Relaxed structures from a DFT study of interstitial H in amorphous In-Ga-Zn oxide (In:Ga:Zn = 1:3:2)

They can include metastable forms and reference structures, such as a clean host or a free molecule. Learned potentials proposed many of the starting structures, and made any amorphous part.

A periodic cell (Ga36HIn12O96Zn24, charge +1), relaxed in r2SCAN:
169
Lattice="12.808 0 0 0 12.808 0 0 0 12.808" pbc="T T T"
Ga 4.896 7.83 0
O 0.489 2.839 0.218
O 1.56 9.712 0.228
Ga 1.855 7.892 0.294
O 7.67 12.45 0.343
Ga 4.851 4.746 0.352
O 10.565 1.627 0.556
O 7.886 2.188 0.789
O 9.945 4.529 0.808
O 10.33 7.842 0.769
O 4.794 9.524 0.776
In 1.625 1.012 0.899
Ga 8.147 10.784 0.896
O 5.093 0.333 1.103
O 5.116 6.407 1.187
O 12.105 10.67 1.446
O 2.656 11.995 1.401
Ga 6.822 0.854 1.503
In 10.96 12.46 1.526
O 5.501 3.513 1.576
O 7.937 7.068 1.646
Ga 10.063 2.936 1.788
Zn 9.64 6.158 1.813
Ga 0.507 3.602 1.987
O 2.456 7.687 2.03
O 2.152 2.666 2.14
O 9.515 10.91 2.106
Zn 0.993 11.226 2.239
O 0.151 0.284 2.273
In 10.9 9.197 2.314
O 7.076 10.3 2.304
Ga 6.417 6.687 2.522
Ga 4.083 12.422 2.498
Ga 5.375 9.596 2.595
O 0.758 5.227 2.719
O 11.704 3.062 2.817
O 12.427 7.965 2.89
In 3.976 3.045 2.972
Zn 7.021 3.484 3.022
Zn 2.502 5.999 3.12
O 10.253 0.683 3.22
O 6.992 0.836 3.318
O 8.902 2.996 3.274
Ga 1.353 8.438 3.308
O 5.723 8.05 3.5
O 4.504 10.948 3.468
O 3.829 0.988 3.721
O 3.969 5 3.725
O 10.083 5.9 3.659
Ga 8.311 10.437 3.749
O 6.926 5.436 3.836
O 1.386 10.175 3.789
O 9.598 9.112 3.941
Ga 8.675 1.07 4.085
In 12.184 1.11 4.068
In 12.278 6.274 4.142
O 5.609 3.046 4.417
Zn 10.598 3.791 4.481
O 1.639 7.159 4.629
Ga 8.558 5.791 4.772
O 1.12 1.958 4.912
O 8.727 11.957 4.914
Zn 5.536 1.217 5.049
O 12.127 11.961 4.984
Ga 5.232 4.844 5.123
Ga 2.607 1.026 5.227
O 7.112 9.97 5.156
Ga 0.819 11.005 5.362
O 2.351 12.032 5.51
O 12.046 4.804 5.553
O 11.486 7.698 5.635
Zn 6.105 8.355 5.552
Ga 9.813 8.431 5.617
O 4.191 8.873 5.559
O 11.284 2.219 5.655
In 4.12 10.872 5.668
O 9.237 4.459 5.814
O 8.385 1.598 5.874
O 8.347 7.303 5.864
Zn 10.51 11.616 5.904
O 5.677 12.336 5.981
Zn 0.315 3.296 6.109
Ga 7.303 11.517 6.135
In 2.946 7.384 6.298
O 6.54 4.671 6.441
O 3.899 1.459 6.454
O 4.25 5.765 6.48
Zn 7.826 3.328 6.657
O 9.917 9.934 6.708
Ga 10.011 1.658 6.83
O 0.643 9.883 6.778
Ga 12.592 8.247 6.941
Zn 10.642 4.914 7.152
O 1.794 3.736 7.281
O 1.102 7.051 7.413
O 10.51 0.045 7.519
O 6.395 7.914 7.494
Ga 3.993 0.243 7.843
O 3.758 11.236 7.848
Ga 8.066 7.099 7.881
O 7.659 11.31 7.938
O 9.889 6.507 7.961
O 9.549 2.949 8.059
Zn 0.93 5.257 8.103
In 5.452 4.996 8.17
O 3.388 8.277 8.201
O 12.07 4.227 8.269
Ga 9.11 10.237 8.326
O 11.883 8.685 8.6
Ga 2.415 2.793 8.673
O 6.84 3.087 8.74
O 2.537 0.952 8.796
Ga 5.082 7.969 8.773
Zn 0.258 10.291 8.769
O 7.324 5.839 9.034
O 5.313 0.58 9.086
O 4.101 3.5 9.13
O 8.834 8.582 9.111
Ga 10.518 7.636 9.25
Zn 1.776 7.815 9.257
Zn 7.011 12.47 9.348
Ga 11.109 12.727 9.259
Ga 3.465 10.254 9.404
O 0.007 12.065 9.386
Ga 8.47 2.602 9.474
Ga 5.437 2.339 9.649
O 10.017 11.187 9.648
Ga 12.079 3.189 9.734
O 4.901 6.358 9.742
O 1.761 9.658 9.816
O 1.548 5.982 9.919
O 5.096 9.46 9.864
O 8.415 0.828 10.04
O 1.124 2.882 10.099
O 11.301 1.54 10.215
In 1.623 0.124 10.476
Zn 3.312 5.905 10.807
Ga 6.897 6.142 10.8
O 11.135 6.885 10.779
Zn -0.001 5.739 11.043
O 3.338 11.553 11.01
Zn 6.532 9.695 11.097
O 6.332 11.666 11.138
O 8.802 3.25 11.177
O 11.534 4.253 11.166
O 5.802 1.951 11.398
Ga 10.018 10.576 11.387
O 8.639 6.15 11.553
O 11.562 9.623 11.565
O 6.46 7.809 11.747
In 4.656 0.275 11.765
Zn 2.08 3.228 11.817
Ga 9.822 4.741 11.758
O 6.094 4.801 11.784
O 2.808 1.346 11.915
H 6.931 11.993 11.867
In 8.992 1.039 12.046
O 3.3 7.563 11.969
Zn 12.034 1.663 12.084
O 8.434 9.78 12.133
Ga 11.588 7.911 12.237
O 0.391 12.75 12.199
Zn 7.028 3.24 12.268
O 3.242 4.637 12.305
O 10.251 12.121 12.297
Zn 0.09 10.791 12.378
O 0.352 7.019 12.54
Zn 8.392 7.727 12.705
Zn 3.23 10.564 12.785

A periodic cell (Ga36HIn12O96Zn24, charge +1), relaxed in HSE06:
169
Lattice="12.808 0 0 0 12.808 0 0 0 12.808" pbc="T T T"
Ga 4.898 7.823 0.011
O 0.481 2.827 0.228
O 1.56 9.711 0.229
Ga 1.848 7.894 0.3
Ga 4.855 4.752 0.354
O 7.655 12.434 0.352
O 10.55 1.62 0.563
O 7.847 2.17 0.764
O 9.95 4.522 0.818
O 10.332 7.849 0.78
O 4.797 9.516 0.777
In 1.609 1.008 0.899
Ga 8.156 10.781 0.901
O 5.087 0.323 1.098
O 5.128 6.405 1.194
O 2.645 12.003 1.401
Ga 6.811 0.84 1.505
O 12.096 10.671 1.461
In 10.954 12.454 1.541
O 5.484 3.519 1.578
O 7.937 7.061 1.653
Ga 10.083 2.937 1.796
Zn 9.639 6.153 1.821
Ga 0.509 3.591 1.993
O 2.429 7.676 2.034
O 2.153 2.659 2.13
O 9.518 10.902 2.11
Zn 0.989 11.23 2.241
O 0.138 0.286 2.267
In 10.903 9.195 2.317
O 7.09 10.288 2.308
Ga 6.421 6.689 2.534
Ga 4.072 12.421 2.489
Ga 5.385 9.602 2.589
O 0.741 5.215 2.73
O 11.709 3.052 2.821
O 12.41 7.96 2.917
In 3.97 3.043 2.961
Zn 7.013 3.48 3.03
Zn 2.483 5.992 3.137
O 10.257 0.674 3.228
O 6.998 0.842 3.312
O 8.902 2.986 3.26
Ga 1.339 8.428 3.313
O 5.723 8.057 3.494
O 4.509 10.952 3.453
O 3.818 0.987 3.705
O 3.941 4.974 3.741
O 10.078 5.887 3.668
O 6.926 5.439 3.848
O 1.366 10.164 3.782
Ga 8.321 10.431 3.752
O 9.619 9.121 3.947
Ga 8.677 1.072 4.082
In 12.182 1.106 4.067
In 12.266 6.266 4.146
O 5.591 3.039 4.402
Zn 10.588 3.783 4.496
O 1.641 7.164 4.637
Ga 8.559 5.789 4.784
O 1.117 1.943 4.9
O 8.727 11.953 4.909
Zn 5.526 1.208 5.035
O 12.136 11.968 4.983
Ga 5.211 4.827 5.126
Ga 2.602 1.012 5.209
O 7.136 9.962 5.162
Ga 0.818 11.002 5.349
O 12.043 4.8 5.548
O 2.352 12.02 5.485
O 11.289 2.214 5.65
O 11.484 7.681 5.65
Zn 6.095 8.373 5.553
Ga 9.822 8.434 5.62
O 4.186 8.899 5.557
In 4.124 10.889 5.654
O 9.224 4.457 5.829
O 8.402 1.6 5.868
O 8.367 7.3 5.872
Zn 10.514 11.621 5.899
O 5.689 12.319 5.95
Zn 0.33 3.298 6.089
Ga 7.312 11.513 6.13
In 2.957 7.405 6.289
O 3.885 1.431 6.438
O 6.49 4.613 6.455
O 4.259 5.8 6.468
Zn 7.831 3.323 6.697
O 9.936 9.936 6.707
Ga 10.02 1.657 6.824
O 0.631 9.886 6.761
Ga 12.606 8.244 6.931
Zn 10.643 4.919 7.159
O 1.787 3.73 7.287
O 1.127 7.06 7.398
O 10.53 0.052 7.518
O 6.397 7.918 7.491
Ga 3.98 0.25 7.848
O 3.755 11.249 7.829
Ga 8.069 7.118 7.89
O 7.685 11.323 7.928
O 9.875 6.502 7.98
O 9.561 2.925 8.069
Zn 0.938 5.264 8.106
In 5.435 5.013 8.166
O 3.401 8.32 8.191
O 12.069 4.254 8.289
Ga 9.133 10.256 8.321
O 11.903 8.673 8.589
Ga 2.417 2.801 8.683
Zn 0.268 10.299 8.746
O 2.552 0.964 8.831
O 6.878 3.089 8.758
Ga 5.087 7.964 8.769
O 5.345 0.588 9.026
O 7.292 5.877 9.041
O 4.122 3.49 9.086
O 8.853 8.6 9.093
Ga 10.526 7.646 9.238
Zn 1.78 7.829 9.237
Ga 11.14 12.738 9.251
Ga 3.475 10.226 9.353
O 0.031 12.073 9.373
Zn 7.02 12.469 9.352
Ga 8.496 2.583 9.491
Ga 5.451 2.331 9.606
Ga 12.097 3.21 9.745
O 4.858 6.357 9.714
O 10.037 11.201 9.651
O 1.773 9.675 9.798
O 1.538 6.011 9.918
O 5.103 9.459 9.851
O 8.415 0.823 10.078
O 1.141 2.938 10.1
O 11.336 1.549 10.203
In 1.645 0.088 10.486
Zn 3.295 5.912 10.819
Ga 6.917 6.139 10.816
O 11.13 6.918 10.775
Zn 12.792 5.772 11.037
O 3.354 11.56 11.015
Zn 6.52 9.699 11.102
O 6.325 11.672 11.14
O 8.805 3.245 11.187
O 11.53 4.273 11.165
O 5.762 1.948 11.363
Ga 10.012 10.591 11.389
O 8.649 6.141 11.567
O 11.545 9.635 11.581
O 6.454 7.804 11.747
In 4.644 0.284 11.776
Zn 2.082 3.216 11.835
Ga 9.821 4.724 11.774
O 6.097 4.812 11.79
O 2.791 1.332 11.927
H 6.917 11.987 11.872
O 3.3 7.56 11.992
In 8.973 1.026 12.076
Zn 12.025 1.642 12.09
O 8.435 9.784 12.136
Zn 7.004 3.219 12.23
Ga 11.575 7.923 12.24
O 0.394 12.741 12.19
O 3.253 4.631 12.304
O 10.232 12.12 12.324
Zn 0.081 10.785 12.396
O 0.339 7.04 12.544
Zn 8.391 7.724 12.715
Zn 3.227 10.56 12.777

A periodic cell (Ga36HIn12O96Zn24, charge +1), relaxed in r2SCAN:
169
Lattice="12.808 0 0 0 12.808 0 0 0 12.808" pbc="T T T"
Zn 3.217 10.599 0.016
O 0.498 2.829 0.201
Ga 1.846 7.892 0.214
Ga 4.841 4.752 0.36
O 10.514 1.622 0.556
O 7.82 12.562 0.567
O 9.962 4.537 0.803
O 10.331 7.822 0.773
O 4.747 9.518 0.78
In 1.649 1.008 0.885
O 7.846 2.296 0.851
Ga 8.095 10.822 0.873
O 5.104 0.317 1.126
O 5.09 6.422 1.191
O 2.608 11.936 1.436
O 12.163 10.668 1.483
In 10.9 12.456 1.528
Ga 6.808 0.918 1.56
O 5.459 3.526 1.594
O 7.925 7.058 1.638
Ga 10.017 2.941 1.779
Zn 9.627 6.152 1.815
Ga 0.487 3.6 1.966
O 2.388 7.806 1.97
O 9.515 10.868 2.079
O 2.124 2.654 2.152
O 0.112 0.333 2.259
In 10.872 9.196 2.299
O 7.06 10.302 2.3
Zn 0.921 11.355 2.427
Ga 6.406 6.687 2.517
Ga 4.072 12.421 2.495
Ga 5.362 9.597 2.593
O 0.755 5.238 2.681
O 11.683 3.068 2.804
O 12.39 7.969 2.897
In 3.935 3.076 2.987
Zn 7.005 3.476 3.016
Zn 2.49 6.051 3.056
O 10.236 0.664 3.245
O 8.904 3.004 3.303
Ga 1.3 8.472 3.306
O 6.957 0.91 3.388
O 5.719 8.052 3.497
O 4.489 10.947 3.468
O 3.804 0.988 3.714
O 3.945 5.052 3.706
O 10.067 5.901 3.666
Ga 8.298 10.436 3.745
O 6.915 5.441 3.837
O 9.589 9.118 3.95
O 1.361 10.187 3.859
Ga 8.667 1.083 4.117
In 12.161 1.134 4.069
In 12.266 6.259 4.127
O 5.564 3.078 4.419
Zn 10.576 3.794 4.481
O 1.638 7.172 4.587
Ga 8.544 5.785 4.788
O 1.107 1.95 4.918
O 8.713 11.958 4.919
Zn 5.528 1.226 5.029
O 12.133 11.97 4.998
Ga 5.227 4.867 5.107
Ga 2.604 1.034 5.235
O 7.098 9.984 5.158
Ga 0.811 11.023 5.444
O 12.042 4.801 5.548
Zn 6.109 8.36 5.545
O 4.193 8.878 5.533
O 2.35 12.04 5.542
O 11.495 7.7 5.632
Ga 9.82 8.434 5.619
O 11.273 2.225 5.664
In 4.119 10.873 5.655
O 9.222 4.452 5.827
O 8.39 1.592 5.912
O 8.352 7.308 5.874
Zn 10.497 11.625 5.903
O 5.657 12.341 5.996
Zn 0.302 3.288 6.114
In 2.958 7.38 6.243
Ga 7.291 11.527 6.152
O 3.909 1.477 6.441
O 6.542 4.689 6.432
O 4.246 5.77 6.468
Zn 7.81 3.322 6.677
O 9.953 9.928 6.721
Ga 10.021 1.653 6.858
Ga 12.601 8.222 6.941
O 0.632 9.883 6.85
Zn 10.627 4.869 7.176
O 1.815 3.717 7.257
O 1.119 7.014 7.365
O 10.549 0.041 7.533
O 6.38 7.914 7.482
Ga 4.042 0.247 7.82
O 3.751 11.238 7.846
Ga 8.059 7.102 7.879
O 7.668 11.319 7.946
O 9.882 6.472 7.967
O 9.589 2.957 8.082
Zn 0.935 5.222 8.073
In 5.456 4.988 8.162
O 3.365 8.324 8.153
O 12.095 4.186 8.255
Ga 9.102 10.235 8.322
Ga 2.448 2.773 8.642
O 11.934 8.604 8.634
O 6.873 3.089 8.721
Ga 5.054 7.957 8.748
O 2.554 0.933 8.754
Zn 0.141 10.272 8.798
O 7.301 5.867 9.049
O 5.353 0.579 9.06
O 4.124 3.485 9.118
O 8.848 8.566 9.084
Zn 1.845 7.695 9.17
Ga 10.507 7.603 9.252
Ga 11.115 12.713 9.289
Ga 3.561 10.327 9.43
O 0.022 12.022 9.447
Ga 8.493 2.589 9.482
Zn 7.023 12.391 9.473
Ga 5.47 2.325 9.634
O 10.05 11.147 9.642
Ga 12.111 3.161 9.733
O 4.837 6.345 9.686
O 1.543 5.93 9.907
O 5.071 9.396 9.893
O 1.788 9.574 9.853
O 8.469 0.816 10.032
O 1.161 2.822 10.092
O 11.34 1.524 10.214
In 1.657 0.189 10.476
Zn 3.321 5.838 10.799
Ga 6.916 6.17 10.819
O 11.125 6.863 10.784
H 1.67 9.608 10.858
Zn 12.8 5.718 11.04
O 3.318 11.539 10.961
O 11.537 4.233 11.149
O 8.796 3.259 11.181
Zn 6.478 9.79 11.16
O 6.359 11.668 11.163
O 5.84 1.969 11.384
Ga 10.004 10.568 11.395
O 8.647 6.16 11.567
O 11.559 9.62 11.586
In 4.821 0.186 11.745
O 6.459 7.842 11.741
Zn 2.125 3.169 11.812
Ga 9.827 4.74 11.754
O 6.075 4.84 11.782
O 2.9 1.295 11.935
O 3.31 7.504 11.946
In 8.917 1.003 12.066
Zn 12 1.66 12.108
Ga 11.575 7.9 12.235
O 8.457 9.775 12.167
O 0.414 12.789 12.197
Zn 7.029 3.275 12.253
O 3.234 4.611 12.314
O 10.301 12.127 12.267
Zn 0.021 10.873 12.428
O 0.337 6.996 12.534
O 1.577 9.666 12.48
Zn 8.388 7.754 12.713
Ga 4.894 7.832 12.786

A periodic cell (Ga36HIn12O96Zn24, charge +1), relaxed in HSE06:
169
Lattice="12.808 0 0 0 12.808 0 0 0 12.808" pbc="T T T"
Zn 3.217 10.596 0.016
O 0.493 2.813 0.213
Ga 1.843 7.895 0.216
Ga 4.85 4.759 0.36
O 10.506 1.615 0.567
O 7.8 12.533 0.569
O 7.81 2.26 0.808
O 9.969 4.528 0.819
O 10.336 7.832 0.788
O 4.751 9.511 0.784
In 1.634 0.999 0.887
Ga 8.112 10.81 0.889
O 5.097 0.308 1.117
O 5.108 6.42 1.196
O 2.6 11.939 1.436
O 12.156 10.664 1.493
In 10.9 12.449 1.544
Ga 6.8 0.897 1.555
O 5.455 3.531 1.592
O 7.928 7.052 1.649
Ga 10.052 2.94 1.793
Zn 9.628 6.146 1.826
Ga 0.495 3.587 1.975
O 2.364 7.797 1.972
O 2.131 2.644 2.141
O 9.525 10.861 2.091
O 0.103 0.329 2.259
In 10.878 9.194 2.308
O 7.078 10.28 2.309
Zn 0.918 11.354 2.427
Ga 6.413 6.688 2.53
Ga 4.066 12.418 2.485
Ga 5.371 9.599 2.591
O 0.739 5.225 2.694
O 11.696 3.055 2.812
O 12.375 7.962 2.927
In 3.938 3.07 2.969
Zn 7 3.47 3.024
Zn 2.471 6.041 3.072
O 10.24 0.657 3.251
O 8.905 2.992 3.285
Ga 1.288 8.46 3.309
O 6.964 0.919 3.376
O 5.719 8.055 3.492
O 4.497 10.951 3.454
O 3.796 0.985 3.696
O 3.925 5.025 3.705
O 10.062 5.883 3.679
O 6.917 5.442 3.849
Ga 8.308 10.426 3.755
O 1.34 10.175 3.852
O 9.608 9.122 3.958
Ga 8.669 1.085 4.112
In 12.158 1.127 4.071
In 12.255 6.25 4.135
O 5.548 3.069 4.404
Zn 10.566 3.787 4.501
O 1.641 7.175 4.591
Ga 8.545 5.782 4.803
O 1.105 1.935 4.903
O 8.711 11.954 4.913
Zn 5.516 1.216 5.015
O 12.139 11.974 4.997
Ga 5.207 4.852 5.103
Ga 2.598 1.02 5.212
O 7.123 9.973 5.17
Ga 0.81 11.017 5.432
O 12.037 4.796 5.547
Zn 6.094 8.374 5.545
O 4.184 8.906 5.522
O 2.349 12.028 5.518
O 11.49 7.684 5.65
Ga 9.825 8.435 5.625
In 4.121 10.889 5.648
O 11.277 2.219 5.659
O 9.206 4.447 5.846
O 8.407 1.595 5.904
O 8.37 7.303 5.885
Zn 10.5 11.63 5.898
O 5.667 12.323 5.964
Zn 0.317 3.29 6.09
Ga 7.298 11.522 6.148
In 2.964 7.405 6.232
O 3.893 1.448 6.423
O 6.49 4.638 6.445
O 4.25 5.807 6.438
Zn 7.805 3.315 6.719
O 9.964 9.933 6.719
O 0.623 9.885 6.835
Ga 10.028 1.652 6.853
Ga 12.61 8.221 6.935
Zn 10.617 4.869 7.194
O 1.801 3.712 7.265
O 1.135 7.024 7.351
O 10.568 0.048 7.532
O 6.376 7.918 7.476
Ga 4.021 0.256 7.824
O 3.743 11.253 7.839
Ga 8.053 7.123 7.893
O 7.691 11.334 7.938
O 9.857 6.465 7.996
O 9.607 2.932 8.095
Zn 0.936 5.231 8.075
O 3.371 8.368 8.13
In 5.425 5.015 8.15
O 12.089 4.22 8.284
Ga 9.124 10.257 8.319
O 11.937 8.607 8.619
Ga 2.445 2.784 8.652
O 6.916 3.091 8.73
Ga 5.047 7.958 8.737
O 2.559 0.948 8.785
Zn 0.162 10.272 8.782
O 5.379 0.594 8.995
O 4.142 3.476 9.066
O 7.253 5.914 9.066
Zn 1.867 7.703 9.146
O 8.861 8.588 9.069
Ga 10.51 7.616 9.241
Ga 11.148 12.722 9.278
Ga 3.569 10.324 9.411
O 0.045 12.023 9.439
Ga 8.52 2.574 9.5
Zn 7.024 12.403 9.468
Ga 5.486 2.326 9.584
O 4.755 6.348 9.628
O 10.066 11.166 9.648
Ga 12.126 3.182 9.748
O 1.802 9.581 9.848
O 1.533 5.958 9.905
O 5.072 9.393 9.882
O 8.464 0.819 10.077
O 1.176 2.869 10.097
O 11.376 1.531 10.205
In 1.672 0.165 10.488
Zn 3.302 5.84 10.811
Ga 6.959 6.168 10.848
O 11.127 6.901 10.778
H 1.688 9.612 10.846
Zn 12.787 5.755 11.032
O 3.327 11.541 10.953
O 6.329 11.675 11.144
O 8.797 3.266 11.187
O 11.539 4.253 11.156
Zn 6.471 9.796 11.154
O 5.788 1.976 11.343
Ga 10.001 10.586 11.399
O 8.674 6.158 11.59
O 11.542 9.632 11.6
In 4.816 0.195 11.744
O 6.458 7.837 11.743
Zn 2.128 3.155 11.833
Ga 9.833 4.721 11.776
O 6.081 4.854 11.785
O 2.885 1.275 11.948
O 3.314 7.496 11.969
In 8.902 0.991 12.101
Zn 11.994 1.637 12.114
Zn 7.003 3.25 12.212
Ga 11.564 7.914 12.239
O 8.457 9.783 12.171
O 0.417 12.778 12.193
O 3.249 4.599 12.314
O 10.288 12.128 12.297
Zn 0.022 10.86 12.442
O 0.326 7.018 12.54
O 1.584 9.663 12.474
Zn 8.393 7.76 12.73
Ga 4.9 7.825 12.796

A periodic cell (Ga36HIn12O96Zn24, charge -1), relaxed in r2SCAN:
169
Lattice="12.808 0 0 0 12.808 0 0 0 12.808" pbc="T T T"
Ga 1.826 7.825 0.236
O 1.561 9.655 0.241
O 0.512 2.89 0.257
Ga 4.776 4.787 0.315
O 10.467 1.639 0.519
O 7.911 12.712 0.524
In 1.558 0.988 0.834
O 10.353 7.747 0.757
O 4.781 9.543 0.775
Ga 8.136 10.934 0.826
O 9.915 4.455 0.878
O 5.174 0.326 1.161
O 7.737 2.505 1.214
O 5.117 6.434 1.175
O 12.088 10.624 1.415
O 2.66 11.992 1.4
O 5.311 3.536 1.526
In 10.958 12.454 1.452
Ga 6.87 0.906 1.645
O 7.967 7.045 1.661
Ga 9.916 2.826 1.882
Zn 9.653 6.104 1.862
Ga 0.462 3.563 2.047
O 2.379 7.618 1.994
O 9.514 10.899 2.082
O 0.107 0.248 2.24
O 2.057 2.57 2.225
Zn 0.983 11.191 2.169
In 10.864 9.168 2.267
O 7.067 10.429 2.256
Ga 6.427 6.691 2.506
Ga 4.083 12.419 2.487
Ga 5.41 9.643 2.574
O 11.656 3.016 2.832
O 0.703 5.178 2.805
Zn 7.004 3.474 2.932
O 12.343 7.897 2.923
In 3.903 3.028 2.958
O 10.171 0.729 3.121
Zn 2.449 5.977 3.117
Ga 1.274 8.395 3.254
O 6.994 0.791 3.47
O 8.914 3.008 3.498
O 5.779 8.09 3.463
O 4.496 10.948 3.473
O 3.81 0.97 3.721
O 3.904 4.98 3.726
O 10.05 5.833 3.738
O 1.335 10.134 3.738
Ga 8.339 10.498 3.701
O 6.899 5.411 3.813
O 9.588 9.127 3.93
In 12.126 1.092 4.012
Ga 8.692 1.092 4.199
In 12.251 6.214 4.232
O 5.585 3.042 4.366
Zn 10.543 3.776 4.567
O 1.613 7.157 4.608
Ga 8.499 5.726 4.84
O 12.087 11.943 4.937
O 8.771 11.983 4.946
Zn 5.521 1.192 5.003
O 1.051 1.869 4.958
Ga 5.197 4.818 5.082
O 7.136 10.014 5.113
Ga 2.579 0.986 5.213
Ga 0.789 10.995 5.299
Zn 6.172 8.372 5.526
O 4.245 8.871 5.54
O 2.34 11.983 5.475
O 11.187 2.147 5.609
Ga 9.757 8.412 5.598
O 12.034 4.728 5.685
O 11.432 7.664 5.654
In 4.133 10.867 5.681
O 8.253 7.314 5.818
O 8.392 1.58 6.034
O 9.197 4.469 5.979
Zn 10.529 11.595 5.959
O 5.677 12.328 5.995
Ga 7.319 11.535 6.142
Zn 0.22 3.092 6.249
In 2.952 7.402 6.246
O 3.879 1.438 6.42
O 6.497 4.678 6.412
O 4.215 5.751 6.442
Zn 7.729 3.292 6.658
O 0.563 9.918 6.744
O 9.901 9.896 6.721
Ga 10.052 1.652 6.942
Ga 12.548 8.273 6.932
Zn 10.678 4.996 7.243
O 1.754 3.721 7.295
O 1.095 7.108 7.334
O 6.381 7.956 7.516
O 10.508 12.806 7.565
Ga 4.007 0.265 7.845
O 9.84 6.628 7.891
Ga 8.027 7.144 7.919
O 3.752 11.254 7.862
O 7.645 11.291 7.943
H 12.399 2.178 7.97
Zn 0.97 5.308 7.993
In 5.411 5.049 8.141
O 3.386 8.219 8.144
O 9.856 2.946 8.267
Ga 9.099 10.244 8.342
O 11.899 8.681 8.62
Ga 2.399 2.813 8.712
O 6.946 3.074 8.669
O 12.024 4.775 8.675
Zn 0.274 10.317 8.749
O 2.569 0.975 8.819
Ga 5.053 8.003 8.79
O 5.368 0.609 9.022
O 7.306 5.845 9.04
O 4.155 3.49 9.072
Ga 10.503 7.66 9.247
Zn 1.778 7.833 9.213
O 8.818 8.608 9.17
Ga 11.979 3.009 9.334
Ga 11.129 12.707 9.317
O 0.038 12.082 9.366
Ga 8.531 2.593 9.489
Ga 3.464 10.349 9.475
Zn 6.972 12.361 9.461
Ga 5.513 2.345 9.606
O 4.897 6.373 9.75
O 10.051 11.136 9.665
O 1.563 6.009 9.844
O 1.775 9.665 9.783
O 8.439 0.791 9.919
O 5.034 9.454 9.905
O 1.087 2.878 10.105
O 11.204 1.477 10.327
In 1.61 0.201 10.507
Zn 12.627 5.578 10.636
O 11.051 6.813 10.75
Zn 3.259 5.945 10.78
Ga 6.853 6.137 10.816
O 3.343 11.578 11.021
O 11.388 4.074 11.145
Zn 6.453 9.803 11.182
O 6.375 11.689 11.202
O 8.707 3.146 11.266
O 5.853 1.962 11.363
Ga 10.029 10.459 11.382
O 8.585 6.09 11.601
O 11.57 9.504 11.556
O 6.462 7.842 11.741
In 4.804 0.216 11.792
Zn 2.08 3.225 11.791
Ga 9.74 4.666 11.825
O 6.068 4.782 11.792
In 9.095 0.912 11.874
O 2.875 1.36 11.948
O 3.315 7.579 11.954
Zn 11.797 2.347 12.06
Ga 11.615 7.775 12.216
O 8.453 9.765 12.195
O 0.485 12.604 12.208
O 3.172 4.689 12.275
Zn 0.093 10.714 12.33
O 10.279 12.013 12.272
Zn 6.979 3.191 12.385
O 0.383 6.911 12.416
Zn 8.391 7.724 12.716
Ga 4.898 7.859 12.799
Zn 3.192 10.581 12.772
